Relaxed surfaces of CdAsSbNa2K2 (R3m)

Miller indices refer to the conventional cell with roughly a = 5.5 Å, c = 27.2 Å. A slab's termination, or an adsorbate's site, needn't be the most stable one. Unless it was free, the lattice is the bulk crystal's, which may come from another functional.

A (0001) slab (2 As, 2 Cd, 4 K, 4 Na and 2 Sb atoms), relaxed in r2SCAN with the first 6 atoms held:
14
Lattice="5.7 0 0 -2.85 4.9363 0 0 0 31.2813" pbc="T T F"
K 0 0 13.155
As 0 3.291 13.796
Na 2.85 1.645 14.536
Na 0 3.291 16.745
Sb 2.85 1.645 17.613
K 0 0 18.671
Na 0 0 8.051
Sb 0 3.291 8.624
K 2.85 1.645 9.757
Cd 0 3.291 11.304
Cd 2.85 1.645 20.284
K 0 3.291 21.911
As 2.85 1.645 22.785
Na 0 0 23.304

A (10-14) slab (4 As, 4 Cd, 8 K, 8 Na and 4 Sb atoms), relaxed in r2SCAN with the first 14 atoms held:
28
Lattice="5.7 0 0 0 11.1215 0 0 0 32.1911" pbc="T T F"
K 0 7.844 12.474
As 0 1.967 12.706
Na 2.85 3.538 13.594
Cd 0 11.09 14.173
Na 2.85 7.266 14.94
K 0 3.398 15.738
Sb 0 8.939 15.753
K 2.85 10.766 16.453
As 2.85 4.888 16.685
Na 0 6.459 17.573
Cd 2.85 2.89 18.153
Na 0 10.187 18.919
Sb 2.85 0.739 19.732
K 2.85 6.319 19.717
K 0 8.859 7.731
As 2.85 10.287 8.919
Na 0 0.426 9.956
Cd 2.85 8.139 10.181
Na 0 4.512 11.276
Sb 2.85 5.942 11.701
K 2.85 0.34 12
K 0 2.635 20.401
As 0 7.82 20.538
Na 2.85 9.177 21.203
Cd 0 5.944 22.171
Na 2.85 2.461 22.659
Sb 0 3.762 23.729
K 2.85 5.348 24.919
